Relaxed surfaces of Li2CdSnSe4 (I-42m)

Miller indices refer to the conventional cell with roughly a = 5.9 Å, c = 11.7 Å. A slab's termination, or an adsorbate's site, needn't be the most stable one. Unless it was free, the lattice is the bulk crystal's, which may come from another functional.

A (101) slab (6 Cd, 12 Li, 24 Se and 6 Sn atoms), relaxed in r2SCAN+rVV10:
48
Lattice="5.895 0 0 0 13.1941 0 0 0 30.2018" pbc="T T F"
Se 4.783 4.111 7.84
Se 1.81 11.201 7.788
Li 2.533 4.801 8.399
Cd 0.137 12.9 8.455
Li 0.366 9.233 8.684
Se 1.452 7.057 9.036
Se 4.085 1.019 9.217
Sn 5.781 5.204 9.818
Sn 3.061 11.937 9.938
Se 1.55 3.307 10.374
Se 4.436 9.843 10.372
Li 2.873 7.823 10.955
Li 5.819 1.595 11.138
Se 1.363 12.652 11.7
Se 4.448 6.063 11.814
Cd 2.924 4.002 12.478
Cd 5.882 10.502 12.524
Se 1.555 8.471 13.06
Se 4.435 1.907 13.198
Li 2.813 0.043 13.752
Li 0.02 6.593 13.754
Se 4.291 11.298 14.471
Se 1.419 4.664 14.571
Sn 5.877 2.662 15.143
Sn 2.929 9.227 15.059
Se 4.366 7.226 15.631
Se 1.344 0.592 15.73
Li 2.967 5.297 16.448
Li 5.761 11.846 16.45
Se 1.487 9.983 17.004
Se 4.503 3.418 17.142
Cd 2.935 1.387 17.678
Cd 5.872 7.888 17.724
Se 1.501 5.826 18.388
Se 4.31 12.432 18.502
Li 2.872 10.295 19.064
Li 5.82 4.067 19.247
Se 1.488 2.047 19.83
Se 4.497 8.582 19.828
Sn 0.114 13.147 20.264
Sn 2.834 6.686 20.384
Se 1.137 10.871 20.985
Se 4.4 4.833 21.166
Li 3.314 2.657 21.518
Cd 3.084 12.184 21.747
Li 5.48 7.089 21.803
Se 4.758 0.688 22.413
Se 1.836 7.779 22.362

A (211) slab (4 Cd, 8 Li, 16 Se and 4 Sn atoms), relaxed in r2SCAN+rVV10 with the first 14 atoms held:
32
Lattice="7.2256 0 0 0.0113 11.0323 0 0 0 25.5845" pbc="T T F"
Cd 2.416 6.305 10.676
Se 3.554 1.565 10.912
Li 1.208 2.365 11.319
Se 2.438 8.766 11.68
Sn 0.011 9.457 11.962
Se 1.149 4.661 12.336
Li 6.029 5.517 12.605
Se 0.107 0.774 12.921
Cd 4.821 1.577 13.249
Se 5.97 7.869 13.485
Li 3.624 8.67 13.892
Se 4.842 4.038 14.253
Sn 2.416 4.73 14.535
Se 3.565 10.966 14.909
Se 4.107 2.866 6.952
Li 1.785 3.49 7.116
Se 0.883 5.335 8.576
Se 0.19 3.102 9.117
Li 6.275 7.048 9.087
Sn 4.725 3.211 9.286
Se 6.266 9.476 9.655
Li 3.954 10.23 10.205
Se 4.839 5.533 10.36
Li 1.113 0.742 15.043
Cd 0.54 8.355 15.398
Se 2.704 6.977 15.657
Se 1.017 3.184 16.033
Li 5.694 3.057 16.495
Se 0.472 10.388 17.004
Cd 2.59 1.452 17.151
Sn 5.024 10.23 17.286
Se 4.783 1.609 18.376

A (101) slab (6 Cd, 12 Li, 24 Se and 6 Sn atoms), relaxed in r2SCAN+rVV10 with the first 22 atoms held:
48
Lattice="7.2256 0 0 -2.4161 10.7645 0 0 0 30.2018" pbc="T T F"
Se 1.267 4.219 11.791
Se 3.672 9.601 11.791
Cd 4.821 1.074 12.464
Cd 0 6.457 12.464
Se 2.309 0.525 13.136
Se 4.714 5.907 13.136
Li 1.208 2.689 13.782
Li 3.613 8.071 13.782
Se 6.088 2.18 14.522
Se 1.267 7.562 14.522
Sn 4.821 4.303 15.101
Sn 0 9.685 15.101
Se 2.394 3.83 15.68
Se 4.799 9.212 15.68
Li 6.029 0.535 16.419
Li 1.208 5.917 16.419
Se -1.138 5.294 17.065
Se 1.267 10.676 17.065
Cd 2.416 2.149 17.738
Cd 4.821 7.531 17.738
Se -0.096 1.6 18.41
Se 2.309 6.982 18.41
Se -0.048 4.658 7.575
Se 2.316 9.82 7.776
Li 3.679 1.343 8.275
Li -1.188 6.619 8.566
Cd 6.401 0.294 9.191
Se 3.639 6.281 9.156
Se 1.498 1.246 9.414
Sn 0.164 3.468 9.665
Sn 2.385 8.283 9.845
Se 4.969 2.559 10.235
Se -0.089 8.035 10.369
Li 3.659 4.744 11.096
Li -1.077 10.151 11.21
Li 1.047 9.14 19.032
Li 6.07 3.79 19.121
Se 3.697 3.156 19.809
Se -1.319 8.639 19.891
Sn 2.297 5.218 20.304
Sn 0.073 0.198 20.491
Se 2.319 10.53 20.837
Se 0.031 4.687 21.116
Li -1.332 6.667 21.461
Cd 3.053 8.331 21.671
Li 3.153 1.616 21.765
Se 3.596 6.049 22.402
Se 1.022 0.788 22.644

A (111) slab (12 Cd, 24 Li, 48 Se and 12 Sn atoms), relaxed in r2SCAN+rVV10 with the first 36 atoms held:
96
Lattice="13.1941 0 0 5.2677 15.8197 0 0 0 26.1716" pbc="T T F"
Li 2.64 1.318 11.121
Li 3.957 5.273 11.121
Li 5.274 9.227 11.121
Li 6.591 13.182 11.121
Se 5.891 6.825 11.517
Se 8.525 14.735 11.517
Se 4.528 2.886 11.657
Se 7.162 10.796 11.657
Sn 11.877 0.439 12.103
Cd 13.194 4.393 12.103
Sn 14.511 8.348 12.103
Cd 15.828 12.303 12.103
Se 0.706 1.884 12.62
Se 2.069 5.979 12.62
Se 3.339 9.794 12.62
Se 4.703 13.889 12.62
Li 9.237 3.514 13.086
Li 10.554 7.469 13.086
Li 11.871 11.424 13.086
Li 13.188 15.379 13.086
Se 9.855 1.112 13.482
Se 12.489 9.022 13.482
Se 11.125 5.082 13.622
Se 13.759 12.992 13.622
Sn 5.28 2.635 14.068
Cd 6.597 6.59 14.068
Sn 7.914 10.545 14.068
Cd 9.231 14.5 14.068
Se 6.033 0.266 14.585
Se 7.303 4.08 14.585
Se 8.666 8.176 14.585
Se 9.937 11.99 14.585
Li 1.323 1.756 15.051
Li 2.64 5.711 15.051
Li 3.957 9.666 15.051
Li 5.274 13.621 15.051
Li 4.307 1.219 7.648
Sn 14.195 3.651 7.607
Se 7.582 6.753 7.586
Li 6.941 9.129 7.648
Sn 16.829 11.56 7.607
Se 10.216 14.663 7.586
Se 5.207 3.675 7.851
Se 7.841 11.585 7.851
Se 2.056 1.448 8.629
Se 4.69 9.358 8.629
Cd 3.125 7.396 8.75
Cd 5.759 15.306 8.75
Se 3.289 4.77 8.763
Se 5.923 12.68 8.763
Li 10.733 3.046 9.479
Se 12.635 4.599 9.516
Li 11.87 6.957 9.462
Li 13.366 10.956 9.479
Se 15.269 12.508 9.516
Li 14.504 14.867 9.462
Se 11.331 0.517 9.595
Se 13.965 8.427 9.595
Cd 6.551 2.609 10.006
Sn 7.966 6.426 9.974
Cd 9.185 10.519 10.006
Sn 10.6 14.336 9.974
Se 7.282 0.062 10.649
Se 8.704 4.01 10.586
Se 9.916 7.972 10.649
Se 11.338 11.92 10.586
Se 3.305 3.295 15.53
Se 5.939 11.205 15.53
Se 4.576 7.268 15.705
Se 7.21 15.177 15.705
Sn 11.978 4.855 16.03
Sn 14.611 12.765 16.03
Cd 10.447 0.834 16.109
Cd 13.081 8.744 16.109
Se 13.974 6.282 16.609
Se 16.608 14.192 16.609
Se 12.607 2.458 16.67
Se 15.241 10.368 16.67
Li 8.138 3.842 16.958
Li 10.772 11.752 16.958
Li 9.635 7.843 17.084
Li 12.269 15.753 17.084
Se 10.026 5.405 17.523
Se 12.66 13.315 17.523
Cd 4.79 2.8 17.576
Cd 7.424 10.71 17.576
Sn 5.983 6.813 17.691
Sn 8.617 14.723 17.691
Se 8.613 1.605 17.785
Se 11.247 9.515 17.785
Li 10.57 3.02 18.284
Li 13.204 10.93 18.284
Se 4.886 0.494 18.78
Se 6.245 4.608 18.764
Se 7.52 8.404 18.78
Se 8.879 12.518 18.764
